Relaxed structures from a DFT study of perovskite SrTiO3 with 2 Al for Ti and 1 O vacancy in 8 formula units; lowest arrangement found, stress-free

They can include metastable forms, forms that only their symmetry keeps from distorting, and reference structures, such as a clean host or a free molecule. Many lattices were held, and may come from another functional. Learned potentials proposed many of the starting structures, and made any amorphous part.

A crystal, started in the perovskite structure (Al2Sr8Ti6O23), loosely relaxed in PBEsol with the lattice free:
{"group": "P4/mmm", "cell": {"a": 7.703, "c": 7.786}, "sites": [["Al", "2h", 0.5, 0.5, 0.2736], ["O", "1a", 0, 0, 0], ["O", "1b", 0, 0, 0.5], ["O", "1d", 0.5, 0.5, 0.5], ["O", "2e", 0, 0.5, 0.5], ["O", "2f", 0, 0.5, 0], ["O", "8s", 0, 0.2501, 0.252], ["O", "8t", 0.2582, 0.5, 0.2334], ["Sr", "4j", 0.247, 0.247, 0], ["Sr", "4k", 0.2504, 0.2504, 0.5], ["Ti", "2g", 0, 0, 0.2517], ["Ti", "4i", 0, 0.5, 0.2463]]}

A crystal, started in the perovskite structure (Al2Sr8Ti6O23), loosely relaxed in PBEsol with the lattice free:
{"group": "P4", "cell": {"a": 7.707, "c": 7.776}, "sites": [["Al", "1a", 0, 0, 0.7505], ["Al", "1b", 0.5, 0.5, 0.7318], ["O", "1a", 0, 0, 0.5019], ["O", "1a", 0, 0, 0.9989], ["O", "1b", 0.5, 0.5, 0.5003], ["O", "2c", 0, 0.5, 0.4979], ["O", "2c", 0, 0.5, 0.9999], ["O", "4d", 0.0028, 0.2485, 0.7483], ["O", "4d", 0.0176, 0.749, 0.252], ["O", "4d", 0.2563, 0.4822, 0.229], ["O", "4d", 0.2591, 0.5032, 0.7643], ["Sr", "4d", 0.2402, 0.7587, 0.9936], ["Sr", "4d", 0.2413, 0.242, 0.5115], ["Ti", "1a", 0, 0, 0.2525], ["Ti", "1b", 0.5, 0.5, 0.2718], ["Ti", "2c", 0, 0.5, 0.2488], ["Ti", "2c", 0, 0.5, 0.7562]]}

A crystal, started in the perovskite structure (Al2Sr8Ti6O23), loosely relaxed in PBEsol with the lattice free:
{"group": "P4mm", "cell": {"a": 7.713, "c": 7.768}, "sites": [["Al", "1a", 0, 0, 0.2696], ["Al", "1b", 0.5, 0.5, 0.2502], ["O", "1a", 0, 0, 0.5014], ["O", "1b", 0.5, 0.5, 0.0022], ["O", "1b", 0.5, 0.5, 0.499], ["O", "2c", 0, 0.5, 0.0016], ["O", "2c", 0, 0.5, 0.5035], ["O", "4e", 0, 0.2408, 0.2372], ["O", "4e", 0, 0.2438, 0.7738], ["O", "4f", 0.249, 0.5, 0.7492], ["O", "4f", 0.2515, 0.5, 0.2528], ["Sr", "4d", 0.2586, 0.2586, 0.4893], ["Sr", "4d", 0.2591, 0.2591, 0.0065], ["Ti", "1a", 0, 0, 0.73], ["Ti", "1b", 0.5, 0.5, 0.7485], ["Ti", "2c", 0, 0.5, 0.2445], ["Ti", "2c", 0, 0.5, 0.7521]]}

A crystal, started in the perovskite structure (Al2Sr8Ti6O23), relaxed in PBEsol with the lattice free:
{"group": "Amm2", "cell": {"a": 7.778, "b": 10.891, "c": 10.9}, "sites": [["Al", "4c", 0.2265, 0, 0.749], ["O", "2a", 0, 0, 0.2635], ["O", "2a", 0, 0, 0.7531], ["O", "2b", 0.5, 0, 0.2363], ["O", "4d", 0, 0.2455, 0.4905], ["O", "4e", 0.5, 0.2441, 0.0078], ["O", "8f", 0.2341, 0.1249, 0.1236], ["O", "8f", 0.2622, 0.1253, 0.3735], ["O", "8f", 0.2629, 0.1208, 0.6275], ["O", "8f", 0.2699, 0.121, 0.8693], ["Sr", "2a", 0, 0, 0.5005], ["Sr", "2a", 0, 0, 0.9974], ["Sr", "2b", 0.5, 0, 0.4954], ["Sr", "2b", 0.5, 0, 0.9998], ["Sr", "4d", 0, 0.2496, 0.748], ["Sr", "4e", 0.5, 0.2469, 0.2481], ["Ti", "4c", 0.2482, 0, 0.248], ["Ti", "8f", 0.2537, 0.2499, 0.998]]}

A crystal, started in the perovskite structure (Al2Sr8Ti6O23), relaxed in r2SCAN+rVV10 with the lattice free:
{"group": "Amm2", "cell": {"a": 7.795, "b": 10.902, "c": 10.902}, "sites": [["Al", "4c", 0.2253, 0, 0.7487], ["O", "2a", 0, 0, 0.2495], ["O", "2a", 0, 0, 0.7489], ["O", "2b", 0.5, 0, 0.2479], ["O", "4d", 0, 0.2497, 0.4981], ["O", "4e", 0.5, 0.2496, 0.9992], ["O", "8f", 0.2474, 0.1251, 0.1235], ["O", "8f", 0.2491, 0.1251, 0.3737], ["O", "8f", 0.2655, 0.1206, 0.628], ["O", "8f", 0.2659, 0.1206, 0.8692], ["Sr", "2a", 0, 0, 0.4994], ["Sr", "2a", 0, 0, 0.9979], ["Sr", "2b", 0.5, 0, 0.0011], ["Sr", "2b", 0.5, 0, 0.4961], ["Sr", "4d", 0, 0.2493, 0.7486], ["Sr", "4e", 0.5, 0.2475, 0.2486], ["Ti", "4c", 0.2484, 0, 0.2486], ["Ti", "8f", 0.2536, 0.25, 0.9986]]}

A crystal, started in the perovskite structure (Al2Sr8Ti6O23), relaxed in LDA with the lattice free:
{"group": "Amm2", "cell": {"a": 7.701, "b": 10.792, "c": 10.806}, "sites": [["Al", "4c", 0.2272, 0, 0.7491], ["O", "2a", 0, 0, 0.267], ["O", "2a", 0, 0, 0.754], ["O", "2b", 0.5, 0, 0.2334], ["O", "4d", 0, 0.2444, 0.4885], ["O", "4e", 0.5, 0.2426, 0.01], ["O", "8f", 0.2305, 0.1249, 0.1235], ["O", "8f", 0.2625, 0.1208, 0.6274], ["O", "8f", 0.2654, 0.1254, 0.3733], ["O", "8f", 0.271, 0.121, 0.8692], ["Sr", "2a", 0, 0, 0.5014], ["Sr", "2a", 0, 0, 0.9969], ["Sr", "2b", 0.5, 0, 0.4955], ["Sr", "2b", 0.5, 0, 0.9994], ["Sr", "4d", 0, 0.2495, 0.7479], ["Sr", "4e", 0.5, 0.2466, 0.248], ["Ti", "4c", 0.248, 0, 0.2481], ["Ti", "8f", 0.2536, 0.2499, 0.998]]}
